Relaxed point defects in CaGa2O4 (Pnma)

Each is one defect in a periodic cell, named by the atoms that it adds and removes. Nearby atoms may have rearranged, and its site needn't be the most stable one. Unless it was free, the lattice is the bulk crystal's, which may come from another functional.

One Ga vacancy (Ca16Ga31O64, charge -1), loosely relaxed in r2SCAN:
111
Lattice="-9.1143 -5.9678 0 9.1143 -5.9678 0 0 -5.9678 10.5643" pbc="T T T"
O 1.058 -9.685 0.223
O -8.05 -6.707 0.231
O 1.053 -6.718 0.215
O 1.067 -3.74 0.232
O 3.791 -9.69 0.78
O -5.318 -6.722 0.784
O 3.8 -6.698 0.757
O 3.804 -3.732 0.752
Ga -0.772 -9.723 1.069
Ga -0.766 -6.735 1.117
Ga 8.342 -6.713 1.081
Ga -0.751 -3.737 1.108
Ga -3.981 -8.208 1.162
Ga 5.14 -8.204 1.178
Ga -4.063 -5.223 1.205
Ga 5.163 -5.217 1.195
Ca -6.899 -8.204 1.631
Ca 2.23 -8.208 1.598
Ca 2.219 -5.218 1.65
O -2.705 -9.685 1.662
O -2.7 -6.716 1.698
O 6.404 -6.724 1.659
O -2.704 -3.751 1.669
Ca 1.946 -11.188 2.005
O -0.365 -11.196 2.181
O -0.246 -5.247 2.281
O -0.257 -2.253 2.262
O -0.287 -8.266 2.359
O -4.709 -8.239 3.005
O 4.396 -8.166 3.002
O -4.78 -5.219 3.029
O 4.33 -5.213 2.989
O 2.019 -9.469 3.511
O -7.118 -6.917 3.522
Ca -2.38 -8.195 3.596
Ca 6.749 -8.248 3.625
O 1.885 -6.666 3.594
Ca -2.342 -5.233 3.645
O 1.874 -3.757 3.576
Ca -2.091 -11.255 3.675
Ga 0.727 -8.232 4.118
Ga -8.516 -8.097 4.084
Ga 0.603 -5.201 4.097
Ga -5.29 -9.706 4.16
Ga 3.805 -9.665 4.165
Ga -5.324 -6.737 4.161
Ga 3.844 -6.692 4.173
O -0.739 -6.777 4.523
O -0.74 -3.775 4.516
O -0.862 -12.893 4.565
O -0.386 -10.127 4.831
O -3.361 -9.699 5.056
O 5.614 -9.702 5.061
O -3.49 -6.714 5.052
O 5.637 -6.699 5.071
O -5.597 -11.159 5.516
O 3.448 -11.192 5.529
O -5.589 -8.242 5.524
O 3.489 -8.172 5.533
O 0.517 -10.935 5.768
O 0.758 -5.22 6.044
O 0.769 -14.159 6.051
O 0.72 -8.184 6.072
Ga -0.66 -12.688 6.397
Ga -3.789 -11.179 6.378
Ga 5.287 -11.185 6.372
Ga 8.534 -9.668 6.44
Ga -3.807 -8.208 6.381
Ga 5.304 -8.19 6.387
Ga -0.572 -6.661 6.453
Ga -0.674 -9.583 6.66
Ca 2.361 -12.7 6.885
Ca -6.77 -9.699 6.906
Ca 2.333 -9.675 6.876
Ca 2.359 -6.693 6.925
O -1.878 -14.177 7.023
O -1.869 -11.163 7.049
O -1.889 -8.161 7.034
O -1.864 -5.211 6.97
O -4.32 -12.668 7.582
O 4.78 -12.677 7.562
O -4.309 -9.694 7.579
O 4.781 -9.694 7.563
O 0.277 -12.614 8.186
O 0.247 -15.646 8.259
O 0.273 -9.686 8.3
O 0.253 -6.705 8.27
O 2.684 -14.161 8.85
O -6.427 -11.179 8.847
O 2.682 -11.186 8.839
Ca -2.233 -12.673 8.932
Ca 6.892 -9.693 8.908
O 2.69 -8.2 8.86
Ca -2.222 -6.704 8.923
Ca -2.283 -9.703 9.026
Ga 0.741 -14.166 9.441
Ga -5.165 -12.672 9.408
Ga 3.964 -12.667 9.386
Ga -5.185 -9.7 9.405
Ga 3.96 -9.697 9.378
Ga -8.352 -11.178 9.487
Ga 0.751 -11.186 9.477
Ga 0.757 -8.18 9.486
O -3.823 -14.169 9.789
O -3.844 -11.192 9.82
O 5.289 -11.185 9.792
O -3.839 -8.197 9.798
O 8.026 -11.183 10.238
O -1.075 -14.153 10.318
O -1.072 -11.198 10.321
O -1.079 -8.21 10.308

One Ga vacancy (Ca16Ga31O64, charge +1), loosely relaxed in r2SCAN:
111
Lattice="-9.1143 -5.9678 0 9.1143 -5.9678 0 0 -5.9678 10.5643" pbc="T T T"
O 1.059 -9.704 0.232
O -8.053 -6.704 0.223
O 1.07 -3.728 0.246
O 1.06 -6.724 0.258
O 3.811 -6.694 0.746
O 3.807 -3.739 0.741
O 3.802 -9.694 0.772
O -5.314 -6.724 0.776
Ga -0.773 -9.722 1.064
Ga -3.976 -8.207 1.15
Ga -0.761 -6.714 1.118
Ga 8.344 -6.698 1.075
Ga 5.143 -5.215 1.132
Ga -0.745 -3.716 1.121
Ga 5.145 -8.206 1.161
Ga -4.065 -5.222 1.202
O -2.71 -9.685 1.644
Ca -6.873 -8.195 1.593
Ca 2.266 -8.223 1.563
Ca 2.227 -5.216 1.639
O -2.701 -6.699 1.683
O 6.4 -6.72 1.653
O -2.696 -3.729 1.685
Ca 1.943 -11.194 1.997
O -0.409 -11.181 2.22
O -0.246 -5.218 2.295
O -0.266 -2.21 2.322
O -0.301 -8.254 2.369
O -4.695 -8.246 3.001
O 4.396 -8.163 2.997
O -4.793 -5.215 3.021
O 4.38 -5.207 2.988
Ca -2.325 -11.193 3.533
O 1.971 -9.463 3.515
O -7.1 -6.948 3.518
Ca 6.761 -8.215 3.597
Ca -2.384 -8.135 3.576
O 1.91 -6.629 3.574
Ca -2.354 -5.194 3.637
O 1.891 -3.77 3.575
Ga 0.755 -8.103 4.007
Ga -5.287 -9.702 4.145
Ga 3.792 -9.663 4.149
Ga -8.402 -8.196 4.075
Ga 0.592 -5.183 4.088
Ga -5.305 -6.737 4.154
Ga 3.864 -6.69 4.164
O -0.73 -6.706 4.5
O -0.726 -3.677 4.524
O -0.691 -12.521 4.616
O 0.115 -11.275 4.579
O 5.613 -9.677 5.045
O -3.478 -6.706 5.048
O -3.235 -9.7 5.069
O 5.705 -6.711 5.051
O -5.549 -11.157 5.495
O 3.445 -11.188 5.51
O -5.565 -8.268 5.509
O 3.472 -8.152 5.517
O 0.554 -8.415 5.886
O 0.739 -14.13 6.038
O 0.542 -11.159 6.005
O 0.764 -5.234 6.025
Ga -3.765 -11.185 6.386
Ga 5.286 -11.184 6.359
Ga -3.784 -8.213 6.381
Ga 5.298 -8.196 6.379
Ga -0.61 -6.703 6.429
Ga 8.539 -9.723 6.455
Ga -0.631 -12.777 6.62
Ga -0.666 -9.672 6.705
Ca 2.389 -12.704 6.892
Ca -6.752 -9.701 6.911
Ca 2.363 -9.684 6.875
Ca 2.363 -6.691 6.917
O -1.867 -14.188 7.003
O -1.868 -8.199 7.036
O -1.861 -5.224 6.953
O -1.845 -11.193 7.056
O 4.787 -12.683 7.547
O 4.777 -9.693 7.544
O -4.309 -12.674 7.565
O -4.292 -9.701 7.567
O 0.277 -6.754 8.21
O 0.255 -15.661 8.253
O 0.287 -12.666 8.288
O 0.313 -9.719 8.296
O -6.426 -11.192 8.827
O 2.686 -11.195 8.839
O 2.689 -8.205 8.843
O 2.69 -14.176 8.856
Ca 6.896 -9.699 8.91
Ca -2.217 -6.714 8.915
Ca -2.26 -12.676 9.009
Ca -2.282 -9.702 9.05
Ga -5.174 -12.677 9.401
Ga 3.969 -12.677 9.369
Ga -5.179 -9.706 9.396
Ga 3.961 -9.7 9.364
Ga 0.755 -14.193 9.476
Ga -8.346 -11.197 9.47
Ga 0.774 -11.196 9.516
Ga 0.764 -8.191 9.483
O -3.828 -14.177 9.779
O -3.848 -11.193 9.815
O 5.295 -11.187 9.759
O -3.832 -8.2 9.788
O 8.037 -11.198 10.235
O -1.07 -14.167 10.34
O -1.061 -11.188 10.335
O -1.066 -8.21 10.322

One Ga vacancy (Ca16Ga31O64, charge +3), loosely relaxed in r2SCAN:
111
Lattice="-9.1143 -5.9678 0 9.1143 -5.9678 0 0 -5.9678 10.5643" pbc="T T T"
O 1.063 -3.736 0.23
O 1.028 -9.728 0.294
O -8.068 -6.717 0.258
O 1.064 -6.732 0.251
O 3.8 -9.703 0.806
O -5.301 -6.714 0.802
O 3.821 -6.708 0.771
O 3.832 -3.76 0.776
Ga -0.814 -9.609 1.035
Ga 8.323 -6.809 1.03
Ga -0.743 -6.71 1.142
Ga 5.14 -5.243 1.144
Ga -0.756 -3.765 1.123
Ga -3.966 -8.207 1.201
Ga 5.142 -8.216 1.192
Ga -4.018 -5.224 1.228
Ca -6.85 -8.215 1.562
Ca 2.248 -8.212 1.613
O -2.666 -9.712 1.689
O -2.678 -6.72 1.701
O 6.44 -6.72 1.689
Ca 2.224 -5.231 1.655
O -2.687 -3.743 1.7
Ca 2.141 -11.199 1.908
O -0.24 -5.235 2.315
O -0.284 -2.244 2.334
O -0.252 -11.375 2.422
O -0.284 -8.268 2.353
O -4.687 -8.261 3.027
O 4.417 -8.166 3.029
O -4.775 -5.224 3.047
O 4.331 -5.232 3.006
O 2 -9.486 3.515
O -7.085 -6.954 3.46
Ca -2.553 -11.13 3.586
Ca 6.748 -8.25 3.619
Ca -2.357 -8.162 3.641
O 1.882 -6.674 3.595
O 1.895 -3.809 3.596
O -0.413 -11.996 3.74
Ca -2.358 -5.225 3.673
Ga -8.338 -8.267 3.991
Ga 0.747 -8.201 4.089
Ga 0.594 -5.247 4.109
Ga -5.297 -9.703 4.19
Ga 3.789 -9.675 4.179
Ga -5.328 -6.749 4.167
Ga 3.806 -6.717 4.175
O -0.726 -6.758 4.548
O -0.71 -3.704 4.545
O 0.166 -11.136 4.699
O -0.695 -9.962 4.718
O -3.42 -9.681 5.101
O 5.613 -9.708 5.084
O -3.526 -6.717 5.084
O 5.838 -6.711 5.107
O -5.575 -11.213 5.517
O 3.364 -11.186 5.541
O -5.672 -8.266 5.546
O 3.519 -8.137 5.537
O 0.549 -13.789 5.835
O 0.729 -8.273 6.041
O 0.755 -5.199 6.055
Ga -3.799 -11.199 6.402
Ga 5.252 -11.195 6.386
Ga -3.854 -8.214 6.405
Ga 5.299 -8.201 6.402
Ga 8.474 -9.747 6.459
Ga -0.585 -6.665 6.473
Ga -0.682 -9.521 6.644
Ga -0.737 -12.787 6.734
Ca 2.395 -12.716 6.938
Ca 2.353 -6.7 6.94
O -1.731 -11.198 6.992
Ca -6.746 -9.733 6.957
Ca 2.436 -9.639 6.957
O -1.899 -8.163 7.03
O -1.876 -5.23 6.984
O -1.893 -14.226 7.068
O -4.277 -12.671 7.6
O 4.766 -12.692 7.578
O -4.292 -9.722 7.597
O 4.78 -9.697 7.582
O 0.261 -15.628 8.243
O 0.328 -9.755 8.218
O 0.333 -12.648 8.259
O 0.236 -6.714 8.281
O 2.684 -14.194 8.885
O -6.433 -11.191 8.875
O 2.695 -11.196 8.878
Ca 6.884 -9.716 8.935
O 2.691 -8.198 8.892
Ca -2.229 -6.715 8.929
Ca -2.276 -9.717 9.026
Ca -2.299 -12.68 9.08
Ga -5.175 -12.676 9.427
Ga 3.968 -12.688 9.401
Ga -5.167 -9.71 9.434
Ga 3.978 -9.712 9.408
Ga 0.774 -14.182 9.489
Ga -8.336 -11.194 9.514
Ga 0.778 -11.195 9.513
Ga 0.768 -8.203 9.473
O -3.828 -14.191 9.827
O -3.845 -11.19 9.843
O 5.312 -11.202 9.786
O -3.826 -8.208 9.816
O -1.065 -14.154 10.312
O -1.057 -11.198 10.339
O -1.068 -8.245 10.304
O 8.05 -11.186 10.411

One Ga vacancy (Ca16Ga31O64, charge -2, atomic moments summing to 0.8 μB), loosely relaxed in r2SCAN:
111
Lattice="-9.1143 -5.9678 0 9.1143 -5.9678 0 0 -5.9678 10.5643" pbc="T T T"
O 1.066 -9.692 0.224
O -8.049 -6.716 0.224
O 1.066 -6.708 0.218
O 1.066 -3.733 0.219
O 3.795 -9.691 0.78
O -5.318 -6.718 0.78
O 3.804 -6.707 0.756
O 3.804 -3.734 0.756
Ga -0.771 -9.709 1.077
Ga -0.76 -6.715 1.098
Ga 8.343 -6.703 1.079
Ga -0.76 -3.727 1.098
Ga -3.97 -8.204 1.178
Ga 5.143 -8.207 1.177
Ga -4.052 -5.22 1.202
Ga 5.167 -5.22 1.205
Ca -6.898 -8.204 1.629
Ca 2.216 -8.205 1.629
O -2.705 -9.685 1.659
O -2.702 -6.702 1.683
O 6.408 -6.724 1.66
Ca 2.213 -5.221 1.651
O -2.702 -3.739 1.683
Ca 1.956 -11.188 1.996
O -0.349 -11.19 2.179
O -0.259 -8.203 2.262
O -0.246 -5.221 2.268
O -0.258 -2.241 2.262
O -4.724 -8.235 3.001
O 4.392 -8.173 3
O -4.786 -5.22 3.024
O 4.307 -5.221 2.982
O 1.995 -9.493 3.528
O -7.12 -6.916 3.527
Ca -2.347 -8.204 3.633
Ca 6.768 -8.206 3.633
O 1.875 -6.685 3.582
Ca -2.338 -5.221 3.637
O 1.874 -3.757 3.582
Ca -2.044 -11.19 3.713
Ga 0.611 -8.295 4.097
Ga -8.504 -8.114 4.096
Ga 0.602 -5.221 4.1
Ga -5.29 -9.711 4.169
Ga 3.796 -9.666 4.167
Ga -5.319 -6.741 4.166
Ga 3.825 -6.699 4.169
O -0.731 -6.697 4.515
O -0.731 -3.749 4.514
O -0.798 -12.833 4.589
O -0.797 -9.546 4.59
O -3.474 -9.709 5.057
O 5.627 -9.7 5.055
O -3.488 -6.71 5.053
O 5.64 -6.701 5.058
O -5.623 -11.188 5.521
O 3.461 -11.188 5.522
O -5.607 -8.227 5.53
O 3.508 -8.181 5.532
O 0.773 -14.189 6.073
O 0.774 -8.189 6.074
O 0.76 -5.221 6.056
O 0.663 -11.189 6.254
Ga -0.631 -12.726 6.441
Ga -3.802 -11.188 6.364
Ga 5.298 -11.189 6.368
Ga -0.631 -9.652 6.442
Ga 8.545 -9.7 6.444
Ga -3.802 -8.215 6.375
Ga 5.313 -8.194 6.377
Ga -0.569 -6.712 6.445
Ca 2.365 -12.706 6.896
Ca -6.758 -9.708 6.917
Ca 2.365 -9.672 6.897
Ca 2.356 -6.701 6.917
O -1.878 -14.202 7.023
O -1.878 -11.19 6.997
O -1.879 -8.176 7.022
O -1.863 -5.222 6.975
O -4.316 -12.676 7.581
O 4.793 -12.679 7.567
O -4.316 -9.701 7.582
O 4.793 -9.698 7.567
O 0.255 -15.662 8.27
O 0.237 -12.671 8.268
O 0.236 -9.706 8.268
O 0.254 -6.714 8.272
O 2.686 -11.188 8.846
O 2.692 -14.169 8.864
Ca -2.232 -12.678 8.929
O -6.421 -11.188 8.855
Ca -2.232 -9.699 8.929
Ca 6.899 -9.701 8.913
O 2.692 -8.207 8.864
Ca -2.216 -6.709 8.913
Ga -5.16 -12.672 9.406
Ga 3.968 -12.675 9.387
Ga -5.161 -9.703 9.406
Ga 3.968 -9.7 9.386
Ga 0.749 -14.183 9.465
Ga -8.35 -11.187 9.486
Ga 0.748 -11.189 9.471
Ga 0.748 -8.195 9.465
O -3.822 -14.171 9.796
O -3.829 -11.188 9.814
O 5.292 -11.188 9.797
O -3.822 -8.206 9.795
O 8.027 -11.19 10.241
O -1.08 -14.164 10.303
O -1.079 -11.189 10.314
O -1.081 -8.214 10.304

One Ga vacancy (Ca16Ga31O64, atomic moments summing to 0.9 μB), loosely relaxed in r2SCAN:
111
Lattice="-9.1143 -5.9678 0 9.1143 -5.9678 0 0 -5.9678 10.5643" pbc="T T T"
O 1.067 -6.726 0.241
O 1.075 -3.752 0.201
O 1.018 -9.728 0.316
O -8.076 -6.707 0.28
O 3.787 -9.699 0.782
O -5.315 -6.717 0.78
O 3.817 -6.706 0.754
O 3.837 -3.753 0.756
Ga -0.841 -9.573 0.995
Ga 8.327 -6.832 1.08
Ga -0.752 -6.7 1.102
Ga -0.762 -3.782 1.077
Ga -3.966 -8.201 1.181
Ga 5.137 -8.222 1.167
Ga -4.031 -5.223 1.194
Ga 5.161 -5.241 1.172
Ca -6.865 -8.232 1.568
Ca 2.221 -5.234 1.648
O -2.658 -9.717 1.69
Ca 2.229 -8.208 1.65
O -2.691 -6.712 1.673
O 6.426 -6.736 1.668
O -2.701 -3.745 1.68
Ca 2.069 -11.216 1.991
O -0.23 -2.343 2.23
O -0.276 -8.233 2.261
O -0.239 -5.242 2.276
O -0.305 -11.674 2.749
O -4.683 -8.255 3.003
O 4.403 -8.173 3.002
O -4.772 -5.221 3.016
O 4.356 -5.226 2.999
O 1.989 -9.515 3.525
O -7.053 -6.97 3.469
Ca 6.769 -8.197 3.596
O 1.872 -6.7 3.58
Ca -2.339 -5.201 3.642
O 1.895 -3.792 3.58
Ca -2.348 -11.085 3.702
Ca -2.343 -8.155 3.654
O -0.561 -12.472 3.949
Ga -8.401 -8.195 4.002
Ga 0.607 -8.32 4.104
Ga 0.602 -5.248 4.1
Ga -5.294 -9.703 4.179
Ga 3.803 -9.67 4.168
Ga -5.292 -6.747 4.161
Ga 3.814 -6.709 4.17
O -0.732 -6.68 4.52
O -0.724 -3.685 4.485
O -0.842 -9.549 4.56
O -3.5 -9.684 5.096
O 5.64 -9.682 5.052
O -3.492 -6.705 5.064
O 5.711 -6.701 5.064
O -5.618 -11.2 5.52
O 3.472 -11.178 5.511
O -5.639 -8.224 5.535
O 3.515 -8.168 5.525
O 0.639 -14.035 5.952
O 0.754 -8.179 6.07
O 0.746 -5.179 6.056
O 0.608 -11.203 6.153
Ga -3.825 -11.189 6.399
Ga 5.293 -11.181 6.365
Ga -0.629 -9.656 6.418
Ga 8.52 -9.679 6.418
Ga -3.814 -8.204 6.397
Ga 5.31 -8.19 6.372
Ga -0.585 -6.701 6.453
Ga -0.582 -12.645 6.607
Ca 2.361 -12.664 6.866
Ca -6.775 -9.688 6.922
Ca 2.331 -9.685 6.868
Ca 2.343 -6.698 6.919
O -1.85 -14.143 6.977
O -1.887 -11.202 6.995
O -1.878 -8.175 7.022
O -1.862 -5.197 6.979
O -4.325 -12.681 7.585
O 4.786 -12.675 7.569
O -4.337 -9.7 7.59
O 4.807 -9.687 7.564
O 0.243 -15.651 8.291
O 0.272 -12.679 8.312
O 0.236 -9.712 8.255
O 0.225 -6.688 8.307
O 2.699 -11.19 8.843
O 2.681 -14.18 8.872
O -6.438 -11.184 8.869
Ca -2.231 -9.702 8.914
Ca 6.893 -9.705 8.885
O 2.682 -8.202 8.874
Ca -2.215 -6.707 8.925
Ca -2.271 -12.668 8.964
Ga -5.172 -12.674 9.408
Ga 3.969 -12.681 9.379
Ga -5.159 -9.703 9.41
Ga 3.97 -9.703 9.374
Ga 0.743 -8.212 9.448
Ga 0.772 -14.173 9.477
Ga -8.337 -11.192 9.526
Ga 0.769 -11.185 9.469
O -3.818 -14.184 9.801
O -3.836 -11.187 9.811
O 5.319 -11.189 9.786
O -3.819 -8.206 9.792
O -1.088 -14.146 10.272
O -1.073 -11.2 10.31
O -1.082 -8.237 10.289
O 8.047 -11.188 10.466

One Ga vacancy (Ca16Ga31O64, charge +2, atomic moments summing to 0.9 μB), loosely relaxed in r2SCAN:
111
Lattice="-9.1143 -5.9678 0 9.1143 -5.9678 0 0 -5.9678 10.5643" pbc="T T T"
O 1.063 -9.703 0.228
O -8.053 -6.702 0.22
O 1.067 -3.724 0.242
O 1.058 -6.721 0.254
O 3.811 -6.688 0.747
O 3.802 -3.731 0.742
O 3.797 -9.698 0.778
O -5.327 -6.714 0.776
Ga -0.772 -9.715 1.063
Ga -3.984 -8.199 1.149
Ga -0.762 -6.711 1.117
Ga 8.343 -6.691 1.074
Ga 5.136 -5.21 1.13
Ga -0.749 -3.719 1.12
Ga 5.145 -8.2 1.166
Ga -4.061 -5.22 1.202
Ca -6.887 -8.199 1.572
Ca 2.26 -8.207 1.567
Ca 2.224 -5.217 1.639
O -2.719 -9.672 1.653
O -2.706 -6.698 1.683
O 6.407 -6.716 1.652
O -2.695 -3.726 1.684
Ca 1.996 -11.173 1.908
O -0.394 -11.175 2.217
O -0.246 -5.218 2.296
O -0.256 -2.203 2.338
O -0.299 -8.259 2.372
O -4.756 -8.215 3
O 4.392 -8.16 2.995
O -4.809 -5.219 3.021
O 4.368 -5.201 2.987
Ca -2.352 -11.183 3.506
O 1.979 -9.487 3.502
Ca 6.75 -8.222 3.592
Ca -2.382 -8.122 3.573
O -7.129 -6.94 3.569
O 1.905 -6.64 3.578
Ca -2.355 -5.192 3.633
O 1.895 -3.771 3.579
Ga 0.764 -8.13 3.996
Ga 3.789 -9.655 4.148
Ga -8.425 -8.297 4.07
Ga 0.589 -5.22 4.087
Ga -5.267 -9.697 4.16
Ga -5.269 -6.714 4.195
Ga 3.864 -6.691 4.163
O -0.73 -6.712 4.506
O -0.733 -3.696 4.528
O -0.726 -12.449 4.65
O 0.328 -11.447 4.589
O -3.25 -9.688 5.047
O 5.609 -9.681 5.047
O 5.729 -6.707 5.046
O -3.469 -6.7 5.057
O -5.55 -11.159 5.49
O 3.437 -11.197 5.512
O -5.572 -8.256 5.511
O 3.47 -8.144 5.515
O 0.543 -8.447 5.867
O 0.725 -14.111 6.008
O 0.6 -11.188 5.968
O 0.765 -5.236 6.024
Ga -3.765 -11.179 6.377
Ga 5.286 -11.177 6.373
Ga -3.789 -8.213 6.391
Ga 5.292 -8.191 6.377
Ga -0.621 -6.692 6.431
Ga 8.529 -9.735 6.463
Ga -0.643 -12.791 6.642
Ga -0.68 -9.644 6.716
Ca 2.396 -12.715 6.92
Ca -6.75 -9.703 6.912
Ca 2.374 -9.682 6.879
Ca 2.367 -6.687 6.918
O -1.873 -14.193 7
O -1.82 -11.18 7.038
O -1.878 -8.19 7.039
O -1.866 -5.219 6.957
O 4.775 -9.687 7.546
O -4.297 -12.664 7.559
O 4.788 -12.681 7.551
O -4.29 -9.703 7.563
O 0.255 -15.654 8.245
O 0.27 -6.758 8.204
O 0.284 -12.669 8.286
O 0.317 -9.726 8.283
O -6.431 -11.189 8.83
O 2.682 -11.194 8.843
O 2.684 -8.202 8.845
O 2.687 -14.177 8.861
Ca 6.891 -9.694 8.917
Ca -2.219 -6.708 8.921
Ca -2.263 -12.672 9.016
Ca -2.287 -9.7 9.055
Ga -5.176 -12.673 9.394
Ga 3.97 -12.674 9.375
Ga -5.183 -9.704 9.398
Ga 3.959 -9.698 9.364
Ga 0.754 -14.193 9.479
Ga -8.351 -11.194 9.461
Ga 0.774 -11.197 9.516
Ga 0.761 -8.19 9.476
O -3.836 -14.169 9.782
O -3.855 -11.192 9.816
O 5.293 -11.18 9.764
O -3.837 -8.197 9.795
O 8.038 -11.192 10.238
O -1.073 -14.167 10.346
O -1.063 -11.186 10.338
O -1.063 -8.206 10.334

One Ga vacancy (Ca16Ga31O64, charge +3), loosely relaxed in HSE06:
111
Lattice="-9.1143 -5.9678 0 9.1143 -5.9678 0 0 -5.9678 10.5643" pbc="T T T"
O 1.058 -3.735 0.227
O 1.022 -9.726 0.283
O -8.075 -6.718 0.255
O 1.059 -6.732 0.254
O 3.805 -9.698 0.806
O -5.299 -6.717 0.8
O 3.823 -6.708 0.768
O 3.833 -3.765 0.774
Ga -0.818 -9.601 1.028
Ga 8.319 -6.81 1.033
Ga -0.739 -6.706 1.15
Ga 5.138 -5.245 1.135
Ga -0.752 -3.764 1.131
Ga -3.963 -8.21 1.202
Ga 5.148 -8.215 1.193
Ga -4.021 -5.223 1.227
Ca -6.845 -8.213 1.543
Ca 2.25 -8.213 1.597
O -2.668 -9.715 1.69
O -2.678 -6.722 1.703
O 6.436 -6.719 1.689
Ca 2.223 -5.23 1.651
O -2.687 -3.743 1.705
Ca 2.137 -11.192 1.916
O -0.242 -5.231 2.319
O -0.291 -2.242 2.341
O -0.252 -11.382 2.438
O -0.288 -8.267 2.351
O -4.676 -8.268 3.029
O 4.429 -8.159 3.033
O -4.775 -5.221 3.045
O 4.33 -5.233 3.009
O -7.07 -6.956 3.439
O 2.013 -9.467 3.501
Ca -2.569 -11.134 3.592
Ca 6.747 -8.256 3.629
Ca -2.351 -8.161 3.647
O 1.881 -6.664 3.599
O 1.891 -3.801 3.602
O -0.403 -11.951 3.732
Ca -2.356 -5.228 3.684
Ga -8.333 -8.251 3.99
Ga 0.756 -8.189 4.082
Ga 0.592 -5.236 4.117
Ga -5.298 -9.704 4.191
Ga 3.795 -9.671 4.17
Ga -5.32 -6.751 4.154
Ga 3.806 -6.718 4.176
O -0.725 -6.752 4.554
O -0.711 -3.705 4.568
O 0.167 -11.096 4.652
O -0.696 -9.969 4.717
O -3.426 -9.683 5.103
O 5.604 -9.711 5.087
O -3.537 -6.719 5.082
O 5.828 -6.713 5.11
O -5.57 -11.216 5.52
O 3.365 -11.186 5.542
O -5.672 -8.269 5.547
O 3.523 -8.139 5.538
O 0.548 -13.731 5.805
O 0.728 -8.281 6.023
O 0.758 -5.208 6.057
Ga -3.803 -11.204 6.408
Ga 5.238 -11.199 6.385
Ga -3.857 -8.218 6.407
Ga 5.296 -8.203 6.408
Ga 8.46 -9.773 6.465
Ga -0.585 -6.673 6.47
Ga -0.681 -9.531 6.642
Ga -0.735 -12.797 6.746
Ca 2.396 -12.72 6.931
Ca 2.351 -6.706 6.935
O -1.72 -11.208 6.991
Ca -6.746 -9.741 6.958
Ca 2.439 -9.638 6.955
O -1.892 -8.17 7.028
O -1.879 -5.24 6.989
O -1.889 -14.237 7.066
O -4.274 -12.676 7.603
O 4.764 -12.696 7.576
O -4.288 -9.725 7.599
O 4.774 -9.701 7.582
O 0.264 -15.627 8.234
O 0.335 -9.757 8.214
O 0.343 -12.657 8.266
O 0.238 -6.72 8.281
O 2.689 -14.198 8.888
O -6.431 -11.194 8.876
O 2.699 -11.198 8.876
Ca 6.879 -9.716 8.94
O 2.693 -8.198 8.892
Ca -2.229 -6.718 8.931
Ca -2.282 -9.717 9.039
Ca -2.308 -12.681 9.097
Ga -5.179 -12.677 9.434
Ga 3.967 -12.69 9.403
Ga -5.166 -9.711 9.441
Ga 3.975 -9.715 9.412
Ga 0.771 -14.183 9.484
Ga -8.34 -11.198 9.514
Ga 0.778 -11.197 9.512
Ga 0.763 -8.205 9.468
O -3.83 -14.195 9.832
O -3.847 -11.19 9.848
O 5.312 -11.204 9.785
O -3.826 -8.209 9.821
O -1.067 -14.153 10.312
O -1.055 -11.198 10.342
O -1.068 -8.246 10.309
O 8.054 -11.186 10.414
